Relaxed structures: Al0.625Ga0.375N/Al0.875Ga0.125N on Al0.625Ga0.375N(0001)

Each layer is strained to the substrate's lattice, and an alloy is one quasirandom cell.

Bulk Al0.875Ga0.125N, strained in its (0001) plane (Al0.875Ga0.125N), relaxed in r2SCAN+rVV10:
{"group": "Cm", "cell": {"a": 10.85, "b": 6.264, "c": 9.965, "beta": 90.0}, "sites": [["Al", "2a", 0.1664, 0, 0.6284], ["Al", "2a", 0.1667, 0.5, 0.127], ["Al", "2a", 0.1669, 0.5, 0.6269], ["Al", "2a", 0.3332, 0.5, 0.8769], ["Al", "2a", 0.3333, 0.5, 0.377], ["Al", "2a", 0.334, 0, 0.876], ["Al", "4b", 0.0831, 0.2512, 0.8757], ["Al", "4b", 0.0833, 0.2504, 0.3781], ["Al", "4b", 0.4167, 0.2506, 0.628], ["Al", "4b", 0.4169, 0.251, 0.1258], ["Ga", "2a", 0.1659, 0, 0.1252], ["Ga", "2a", 0.3336, 0, 0.3777], ["N", "2a", 0.163, 0, 0.4378], ["N", "2a", 0.1664, 0, 0.9289], ["N", "2a", 0.1666, 0.5, 0.9359], ["N", "2a", 0.167, 0.5, 0.436], ["N", "2a", 0.333, 0.5, 0.6865], ["N", "2a", 0.3333, 0.5, 0.1853], ["N", "2a", 0.3337, 0, 0.6852], ["N", "2a", 0.3368, 0, 0.1817], ["N", "4b", 0.0814, 0.2555, 0.1876], ["N", "4b", 0.0834, 0.2509, 0.6856], ["N", "4b", 0.4169, 0.2504, 0.935], ["N", "4b", 0.4184, 0.2561, 0.4381]]}

A superlattice of the two layers (38 Al, 10 Ga and 48 N atoms), relaxed in r2SCAN:
96
Lattice="6.264 0 0 -3.132 5.4248 0 0 0 30.1198" pbc="T T T"
N 1.566 0.904 0.644
N 4.698 0.905 0.638
N -0.001 3.614 0.654
N 3.133 3.614 0.654
Al -0.001 1.802 1.233
Al 3.133 1.802 1.233
Al -1.566 4.525 1.229
Al 1.566 4.526 1.226
N 0 1.766 3.135
N 3.132 1.766 3.135
N -1.566 4.565 3.121
N 1.566 4.566 3.119
Ga 0 3.616 3.743
Ga 3.132 3.616 3.743
Al 1.566 0.91 3.752
Al 4.698 0.91 3.752
N 1.566 0.946 5.666
N 4.698 0.946 5.666
N 0 3.584 5.696
N 3.132 3.584 5.696
Al 0 1.806 6.285
Al 3.132 1.806 6.285
Ga -1.566 4.529 6.311
Ga 1.566 4.53 6.311
N 0 1.85 8.187
N 3.132 1.85 8.187
N -1.566 4.487 8.279
N 1.566 4.487 8.279
Ga 1.566 0.918 8.852
Ga 4.698 0.918 8.851
Al 0 3.612 8.854
Al 3.132 3.612 8.854
N 1.566 0.912 10.813
N 4.698 0.912 10.813
N 0 3.61 10.764
N 3.132 3.61 10.764
Al 0 1.812 11.382
Al 3.132 1.812 11.382
Al -1.566 4.518 11.351
Al 1.566 4.518 11.35
N -1.566 4.558 13.247
N 1.566 4.559 13.247
N -0.001 1.77 13.282
N 3.133 1.77 13.282
Al 1.566 0.904 13.883
Al 4.698 0.904 13.884
Ga 0 3.619 13.893
Ga 3.132 3.619 13.893
N 1.566 0.901 15.79
N 4.698 0.9 15.795
N 0.001 3.617 15.853
N 3.131 3.617 15.853
Al 0.001 1.799 16.393
Al 3.131 1.799 16.393
Al -1.566 4.528 16.407
Al 1.566 4.527 16.412
N 0.002 1.801 18.294
N 3.13 1.801 18.294
N -1.566 4.524 18.299
N 1.566 4.522 18.31
Al 1.566 0.901 18.889
Al 4.698 0.906 18.885
Al -0.004 3.612 18.876
Al 3.136 3.612 18.876
N 1.566 0.9 20.793
N 4.698 0.942 20.782
N -0.037 3.593 20.771
N 3.169 3.593 20.771
Al 0.004 1.807 21.379
Al 3.128 1.807 21.379
Al -1.566 4.518 21.384
Ga 1.566 4.513 21.382
N 0.035 1.827 23.277
N 3.097 1.827 23.277
N -1.566 4.518 23.296
N 1.566 4.479 23.336
Al 1.566 0.901 23.886
Ga 4.698 0.91 23.904
Al -0.007 3.612 23.898
Al 3.139 3.612 23.898
N 1.566 0.902 25.792
N -0.003 3.613 25.799
N 3.135 3.613 25.799
N 4.698 0.904 25.86
Al 0.007 1.81 26.395
Al 3.125 1.81 26.395
Al -1.566 4.519 26.388
Al 1.566 4.511 26.392
N 0.004 1.809 28.289
N 3.128 1.809 28.289
N -1.566 4.519 28.287
N 1.566 4.515 28.29
Al 1.566 0.903 28.872
Al 4.698 0.903 28.862
Al 0 3.614 28.876
Al 3.132 3.614 28.876

A superlattice of the two layers (35 Al, 13 Ga and 48 N atoms), relaxed in r2SCAN:
96
Lattice="6.264 0 0 -3.132 5.4248 0 0 0 30.1198" pbc="T T T"
N -0.001 1.764 0.621
N 3.133 1.764 0.621
N -1.566 4.564 0.607
N 1.566 4.563 0.664
Al 1.566 0.908 1.238
Al 4.698 0.915 1.249
Ga -0.007 3.61 1.24
Ga 3.139 3.61 1.24
N 1.566 0.946 3.15
N 4.698 0.948 3.156
N -0.003 3.581 3.186
N 3.135 3.581 3.186
Al 0.001 1.806 3.772
Al 3.131 1.806 3.772
Ga -1.566 4.53 3.798
Ga 1.566 4.528 3.792
N 0.001 1.85 5.668
N 3.131 1.85 5.668
N -1.566 4.487 5.759
N 1.566 4.486 5.755
Ga 1.566 0.917 6.328
Ga 4.698 0.917 6.325
Al 0 3.612 6.331
Al 3.132 3.612 6.331
N 0 3.611 8.236
N 3.132 3.611 8.236
N 1.566 0.912 8.282
N 4.698 0.911 8.28
Al 0 1.811 8.846
Al 3.132 1.811 8.846
Al -1.566 4.52 8.823
Al 1.566 4.52 8.823
N -0.001 1.77 10.738
N 3.132 1.77 10.738
N -1.566 4.562 10.716
N 1.566 4.562 10.716
Al 1.566 0.91 11.344
Al 4.698 0.91 11.346
Ga 0 3.616 11.348
Ga 3.132 3.616 11.348
N 1.566 0.947 13.251
N 4.698 0.946 13.255
N 0.001 3.579 13.296
N 3.131 3.579 13.296
Al 0.001 1.799 13.881
Al 3.131 1.799 13.881
Ga -1.566 4.533 13.895
Ga 1.566 4.532 13.901
N 0.002 1.802 15.787
N 3.13 1.802 15.787
N -1.566 4.524 15.848
N 1.566 4.521 15.86
Al 1.566 0.908 16.398
Al 4.698 0.912 16.394
Al -0.004 3.606 16.395
Al 3.136 3.606 16.395
N 1.566 0.903 18.299
N 4.698 0.946 18.288
N -0.037 3.59 18.283
N 3.169 3.59 18.283
Al 0.004 1.807 18.888
Al 3.128 1.807 18.888
Al -1.566 4.519 18.887
Ga 1.566 4.515 18.887
N 0.035 1.826 20.779
N 3.097 1.826 20.779
N -1.566 4.518 20.794
N 1.566 4.48 20.835
Al 1.566 0.901 21.383
Ga 4.698 0.909 21.404
Al -0.007 3.612 21.394
Al 3.139 3.612 21.394
N 1.566 0.901 23.281
N -0.003 3.613 23.29
N 3.135 3.613 23.29
N 4.698 0.904 23.353
Al 0.008 1.809 23.883
Al 3.124 1.809 23.883
Al -1.566 4.52 23.875
Al 1.566 4.51 23.883
N 0.006 1.808 25.77
N 3.126 1.808 25.77
N -1.566 4.521 25.767
N 1.566 4.515 25.778
Al 4.698 0.907 26.339
Al 1.566 0.903 26.356
Al -0.003 3.612 26.353
Al 3.135 3.612 26.353
N 4.698 0.947 28.227
N -0.036 3.593 28.243
N 3.168 3.593 28.243
N 1.566 0.905 28.251
Al 0 1.801 28.84
Al 3.132 1.801 28.84
Al -1.566 4.525 28.836
Ga 1.566 4.526 28.838
